Relaxed crystal structures

RhTiSbO6 (P42nm), relaxed in r2SCAN+U:
{"group": "P4_2nm", "cell": {"a": 4.636, "c": 9.169}, "sites": [["Ti", "2a", 0, 0, 0], ["Rh", "2a", 0, 0, 0.3288], ["Sb", "2a", 0, 0, 0.6633], ["O", "4c", 0.3035, 0.3035, -0.0011], ["O", "4c", 0.3096, 0.3096, 0.3314], ["O", "4c", 0.3031, 0.3031, 0.656]]}
